Relaxed structures from a DFT study of ClF3 adsorbed on Si(111), with one H on each top Si atom

They can include metastable forms and reference structures, such as a clean host or a free molecule. Learned potentials proposed many of the starting structures, and made any amorphous part.

A slab (ClF3H18Si54), relaxed in r2SCAN+rVV10 with the first 27 atoms held:
76
Lattice="11.531 0 0 -5.7655 9.9862 0 0 0 31" pbc="T T F"
H 1.922 1.11 5
H 5.766 1.11 5
H 9.609 1.11 5
H 0 4.438 5
H 3.844 4.438 5
H 7.687 4.438 5
H -1.922 7.767 5
H 1.922 7.767 5
H 5.766 7.767 5
Si 1.922 1.11 6.496
Si 5.766 1.11 6.496
Si 9.609 1.11 6.496
Si 0 4.438 6.496
Si 3.844 4.438 6.496
Si 7.687 4.438 6.496
Si -1.922 7.767 6.496
Si 1.922 7.767 6.496
Si 5.766 7.767 6.496
Si 0 0 7.28
Si 3.844 0 7.28
Si 7.687 0 7.28
Si -1.922 3.329 7.28
Si 1.922 3.329 7.28
Si 5.766 3.329 7.28
Si -3.844 6.657 7.28
Si 0 6.657 7.28
Si 3.844 6.657 7.28
Si 7.687 -0.001 9.629
Si -1.922 3.329 9.627
Si 1.922 3.329 9.633
Si 5.765 3.324 9.63
Si -3.837 6.661 9.625
Si 0 6.659 9.63
Si 3.839 6.659 9.63
Si -5.765 9.985 9.627
Si -1.92 9.985 9.63
Si -0.001 2.218 10.411
Si 3.843 2.216 10.424
Si 7.689 2.218 10.417
Si -1.92 5.547 10.416
Si 1.919 5.548 10.425
Si 5.769 5.549 10.396
Si -3.843 8.877 10.416
Si 0.001 8.877 10.42
Si 3.844 8.877 10.417
Si 5.801 5.567 12.745
Si -0.002 2.217 12.758
Si 3.846 2.196 12.785
Si 7.688 2.215 12.767
Si -1.917 5.551 12.766
Si 1.903 5.559 12.787
Si -3.838 8.878 12.766
Si 0.002 8.877 12.771
Si 3.842 8.877 12.767
Si 3.863 4.448 13.427
Si 1.908 1.106 13.541
Si 5.777 1.104 13.549
Si 9.612 1.109 13.53
Si -0.01 4.425 13.541
Si 7.698 4.434 13.529
Si -1.918 7.768 13.536
Si 1.924 7.778 13.55
Si 5.768 7.776 13.529
H 1.88 1.087 15.032
H 5.791 1.099 15.041
H 9.616 1.111 15.025
H -0.041 4.41 15.032
H 7.681 4.446 15.023
H 3.957 4.5 14.959
H -1.921 7.765 15.03
H 1.926 7.794 15.041
H 5.77 7.755 15.023
F 3.724 2.355 16.47
Cl 2.858 3.877 16.451
F 1.985 5.397 16.453
F 1.978 3.382 17.777

A slab (ClF3H18Si54), relaxed in r2SCAN+rVV10 with the first 27 atoms held:
76
Lattice="11.531 0 0 -5.7655 9.9862 0 0 0 31" pbc="T T F"
H 1.922 1.11 5
H 5.766 1.11 5
H 9.609 1.11 5
H 0 4.438 5
H 3.844 4.438 5
H 7.687 4.438 5
H -1.922 7.767 5
H 1.922 7.767 5
H 5.766 7.767 5
Si 1.922 1.11 6.496
Si 5.766 1.11 6.496
Si 9.609 1.11 6.496
Si 0 4.438 6.496
Si 3.844 4.438 6.496
Si 7.687 4.438 6.496
Si -1.922 7.767 6.496
Si 1.922 7.767 6.496
Si 5.766 7.767 6.496
Si 0 0 7.28
Si 3.844 0 7.28
Si 7.687 0 7.28
Si -1.922 3.329 7.28
Si 1.922 3.329 7.28
Si 5.766 3.329 7.28
Si -3.844 6.657 7.28
Si 0 6.657 7.28
Si 3.844 6.657 7.28
Si 0.001 -0.001 9.629
Si -1.921 3.329 9.628
Si 1.923 3.324 9.63
Si 5.766 3.329 9.633
Si -3.843 6.659 9.63
Si -0.006 6.661 9.626
Si 3.849 6.659 9.63
Si -1.922 9.985 9.63
Si 1.922 9.985 9.628
Si 0 2.218 10.417
Si 3.846 2.216 10.425
Si 7.69 2.218 10.412
Si -1.922 5.547 10.417
Si 1.92 5.549 10.397
Si 5.77 5.547 10.425
Si -3.844 8.877 10.42
Si 0.001 8.877 10.417
Si 3.845 8.877 10.417
Si 1.89 5.566 12.746
Si 0.002 2.216 12.768
Si 3.845 2.196 12.785
Si 7.692 2.216 12.759
Si -1.925 5.55 12.767
Si 5.786 5.558 12.786
Si -3.844 8.877 12.771
Si -0.004 8.878 12.767
Si 3.848 8.877 12.768
Si 3.829 4.447 13.43
Si 1.914 1.104 13.549
Si 5.783 1.105 13.542
Si 9.611 1.109 13.531
Si -0.007 4.434 13.529
Si 7.7 4.425 13.542
Si -1.922 7.767 13.536
Si 1.922 7.776 13.53
Si 5.766 7.776 13.55
H 1.901 1.099 15.041
H 5.809 1.088 15.033
H 9.607 1.111 15.025
H 0.01 4.445 15.024
H 7.728 4.411 15.033
H 3.742 4.497 14.962
H -1.919 7.765 15.03
H 1.921 7.755 15.024
H 5.764 7.79 15.041
F 3.95 2.352 16.488
Cl 4.826 3.869 16.476
F 5.708 5.382 16.487
F 5.686 3.371 17.812

A slab (ClF3H18Si54), relaxed in r2SCAN+rVV10 with the first 27 atoms held:
76
Lattice="11.531 0 0 -5.7655 9.9862 0 0 0 31" pbc="T T F"
H 1.922 1.11 5
H 5.766 1.11 5
H 9.609 1.11 5
H 0 4.438 5
H 3.844 4.438 5
H 7.687 4.438 5
H -1.922 7.767 5
H 1.922 7.767 5
H 5.766 7.767 5
Si 1.922 1.11 6.496
Si 5.766 1.11 6.496
Si 9.609 1.11 6.496
Si 0 4.438 6.496
Si 3.844 4.438 6.496
Si 7.687 4.438 6.496
Si -1.922 7.767 6.496
Si 1.922 7.767 6.496
Si 5.766 7.767 6.496
Si 0 0 7.28
Si 3.844 0 7.28
Si 7.687 0 7.28
Si -1.922 3.329 7.28
Si 1.922 3.329 7.28
Si 5.766 3.329 7.28
Si -3.844 6.657 7.28
Si 0 6.657 7.28
Si 3.844 6.657 7.28
Si 0.001 0.002 9.63
Si 7.688 0.002 9.63
Si -1.921 3.326 9.631
Si 1.921 3.325 9.632
Si 5.768 3.325 9.631
Si -3.838 6.659 9.625
Si -0.004 6.659 9.626
Si 3.844 6.66 9.63
Si -1.921 9.985 9.629
Si 0 2.219 10.426
Si 3.845 2.217 10.421
Si 7.69 2.218 10.425
Si -1.921 5.545 10.414
Si 1.92 5.548 10.407
Si 5.77 5.548 10.404
Si -3.843 8.876 10.413
Si 0.002 8.876 10.414
Si 3.845 8.879 10.418
Si 0.002 2.219 12.781
Si 3.846 2.203 12.78
Si 7.689 2.218 12.779
Si -1.921 5.547 12.762
Si 1.893 5.562 12.76
Si 5.798 5.562 12.757
Si -3.838 8.878 12.761
Si -0.003 8.878 12.762
Si 3.845 8.88 12.768
Si 3.847 4.457 13.424
Si 1.918 1.102 13.546
Si 5.774 1.102 13.546
Si 9.611 1.108 13.542
Si -0.009 4.436 13.546
Si 7.699 4.435 13.544
Si -1.92 7.764 13.528
Si 1.922 7.776 13.531
Si 5.77 7.776 13.53
H 1.921 1.063 15.037
H 5.772 1.067 15.036
H 9.611 1.101 15.036
H -0.019 4.459 15.037
H 7.703 4.457 15.036
H 3.857 4.554 14.955
H -1.92 7.766 15.023
H 1.919 7.765 15.026
H 5.774 7.763 15.024
F 2.071 3.324 16.434
Cl 3.826 3.309 16.463
F 5.577 3.29 16.502
F 3.789 2.316 17.799

A slab (ClF3H18Si54), relaxed in r2SCAN+rVV10 with the first 27 atoms held:
76
Lattice="11.531 0 0 -5.7655 9.9862 0 0 0 31" pbc="T T F"
H 1.922 1.11 5
H 5.766 1.11 5
H 9.609 1.11 5
H 0 4.438 5
H 3.844 4.438 5
H 7.687 4.438 5
H -1.922 7.767 5
H 1.922 7.767 5
H 5.766 7.767 5
Si 1.922 1.11 6.496
Si 5.766 1.11 6.496
Si 9.609 1.11 6.496
Si 0 4.438 6.496
Si 3.844 4.438 6.496
Si 7.687 4.438 6.496
Si -1.922 7.767 6.496
Si 1.922 7.767 6.496
Si 5.766 7.767 6.496
Si 0 0 7.28
Si 3.844 0 7.28
Si 7.687 0 7.28
Si -1.922 3.329 7.28
Si 1.922 3.329 7.28
Si 5.766 3.329 7.28
Si -3.844 6.657 7.28
Si 0 6.657 7.28
Si 3.844 6.657 7.28
Si 0.005 0.001 9.626
Si 3.839 0.001 9.625
Si 7.688 0.002 9.63
Si -1.922 3.33 9.63
Si 1.922 3.327 9.629
Si 5.766 3.33 9.63
Si -0.001 6.654 9.631
Si 3.846 6.654 9.632
Si 7.687 6.655 9.63
Si 0 2.218 10.414
Si 3.845 2.218 10.412
Si 7.688 2.221 10.418
Si -1.922 5.547 10.425
Si 1.923 5.546 10.421
Si 5.767 5.547 10.427
Si -3.843 8.874 10.414
Si -0.003 8.877 10.404
Si 3.848 8.876 10.407
Si 0.005 2.22 12.763
Si 3.84 2.219 12.76
Si 7.688 2.221 12.769
Si -1.921 5.546 12.778
Si 1.923 5.531 12.78
Si 5.766 5.546 12.782
Si -3.843 8.875 12.762
Si -0.03 8.89 12.756
Si 3.875 8.89 12.76
Si 1.922 7.785 13.424
Si 1.923 1.106 13.528
Si 5.764 1.117 13.53
Si 9.613 1.118 13.531
Si -0.005 4.431 13.545
Si 3.851 4.428 13.545
Si 7.689 4.437 13.542
Si -1.93 7.763 13.544
Si 5.778 7.764 13.547
H 1.925 1.109 15.023
H 5.76 1.105 15.024
H 9.616 1.106 15.026
H -0.003 4.398 15.036
H 3.847 4.385 15.036
H 7.691 4.429 15.036
H -1.933 7.783 15.035
H 5.788 7.79 15.038
H 1.914 7.88 14.956
F 3.711 6.638 16.421
F 0.207 6.61 16.514
Cl 1.957 6.626 16.46
F 2 5.627 17.793

A slab (ClF3H18Si54), relaxed in r2SCAN+rVV10 with the first 27 atoms held:
76
Lattice="11.531 0 0 -5.7655 9.9862 0 0 0 31" pbc="T T F"
H 1.922 1.11 5
H 5.766 1.11 5
H 9.609 1.11 5
H 0 4.438 5
H 3.844 4.438 5
H 7.687 4.438 5
H -1.922 7.767 5
H 1.922 7.767 5
H 5.766 7.767 5
Si 1.922 1.11 6.496
Si 5.766 1.11 6.496
Si 9.609 1.11 6.496
Si 0 4.438 6.496
Si 3.844 4.438 6.496
Si 7.687 4.438 6.496
Si -1.922 7.767 6.496
Si 1.922 7.767 6.496
Si 5.766 7.767 6.496
Si 0 0 7.28
Si 3.844 0 7.28
Si 7.687 0 7.28
Si -1.922 3.329 7.28
Si 1.922 3.329 7.28
Si 5.766 3.329 7.28
Si -3.844 6.657 7.28
Si 0 6.657 7.28
Si 3.844 6.657 7.28
Si 0.003 0.03 9.645
Si 1.921 3.333 9.63
Si 5.759 3.319 9.628
Si 9.601 3.327 9.647
Si -3.815 6.644 9.647
Si 0 6.653 9.631
Si 3.9 6.69 9.584
Si -1.933 9.98 9.629
Si 1.911 9.983 9.627
Si 1.986 5.586 10.293
Si 3.833 2.211 10.417
Si 7.677 2.211 10.426
Si 5.775 5.541 10.396
Si -3.855 8.87 10.42
Si -0.011 8.871 10.415
Si 3.843 8.887 10.398
Si -0.007 2.253 10.479
Si -1.895 5.526 10.493
Si 1.998 5.587 12.599
H 0.702 4.832 12.7
Si 5.693 5.527 12.735
Si 3.787 8.812 12.739
Si 3.801 2.187 12.769
Si 7.651 2.195 12.777
Si -3.887 8.852 12.77
Si -0.049 8.856 12.765
Si -0.063 2.146 12.858
Si -2.003 5.533 12.881
Si 9.535 1.006 13.542
Si 5.728 1.086 13.534
Si 3.787 4.407 13.509
Si 7.569 4.418 13.542
Si 1.86 7.724 13.511
Si 5.717 7.734 13.521
Si 1.895 1.07 13.568
Si -1.968 7.772 13.574
Si -0.531 4.116 14.067
H 9.514 0.94 15.031
H 5.73 1.085 15.028
H 7.472 4.412 15.028
H 3.754 4.474 14.999
F 0.614 4.728 15.016
H 1.897 7.662 15.001
H 5.711 7.727 15.015
H 1.94 1.051 15.06
H -1.959 7.857 15.063
F -1.491 3.564 15.27
Cl -1.976 5.452 16.928
F -2.265 6.782 17.852

A slab (ClF3H18Si54), relaxed in r2SCAN+rVV10 with the first 27 atoms held:
76
Lattice="11.531 0 0 -5.7655 9.9862 0 0 0 31" pbc="T T F"
H 1.922 1.11 5
H 5.766 1.11 5
H 9.609 1.11 5
H 0 4.438 5
H 3.844 4.438 5
H 7.687 4.438 5
H -1.922 7.767 5
H 1.922 7.767 5
H 5.766 7.767 5
Si 1.922 1.11 6.496
Si 5.766 1.11 6.496
Si 9.609 1.11 6.496
Si 0 4.438 6.496
Si 3.844 4.438 6.496
Si 7.687 4.438 6.496
Si -1.922 7.767 6.496
Si 1.922 7.767 6.496
Si 5.766 7.767 6.496
Si 0 0 7.28
Si 3.844 0 7.28
Si 7.687 0 7.28
Si -1.922 3.329 7.28
Si 1.922 3.329 7.28
Si 5.766 3.329 7.28
Si -3.844 6.657 7.28
Si 0 6.657 7.28
Si 3.844 6.657 7.28
Si 0.001 0 9.629
Si -1.919 3.329 9.628
Si 1.921 3.328 9.629
Si 5.766 3.33 9.63
Si -3.844 6.659 9.631
Si 0 6.659 9.629
Si 3.846 6.657 9.631
Si -1.921 9.985 9.629
Si 1.919 9.983 9.625
Si 0.001 2.218 10.418
Si 3.844 2.22 10.412
Si 7.689 2.217 10.404
Si -1.922 5.547 10.414
Si 1.925 5.547 10.413
Si 5.768 5.546 10.426
Si -3.842 8.877 10.42
Si 0 8.876 10.421
Si 3.843 8.878 10.41
Si 0.001 2.219 12.77
Si 3.845 2.211 12.765
Si 7.688 2.206 12.751
Si -1.912 5.553 12.767
Si 1.916 5.553 12.765
Si 5.772 5.557 12.791
Si -3.842 8.878 12.771
Si -0.002 8.875 12.773
Si 3.841 8.879 12.757
Si 1.922 1.109 13.535
Si 5.769 1.107 13.533
Si 9.611 1.107 13.527
Si 0.003 4.436 13.536
Si 3.84 4.436 13.511
Si 7.703 4.423 13.509
Si -1.923 7.769 13.542
Si 1.925 7.771 13.532
Si 5.761 7.786 13.534
H 1.925 1.109 15.029
H 5.774 1.111 15.026
H 9.603 1.102 15.021
H 0.004 4.441 15.029
H -1.917 7.769 15.035
H 1.931 7.77 15.026
H 5.735 7.829 15.023
F 3.813 4.422 15.131
F 7.743 4.367 15.122
F 7.487 6.797 16.706
Cl 6.123 6.022 17.211
H 4.107 4.808 17.537
H 4.234 5.016 18.247
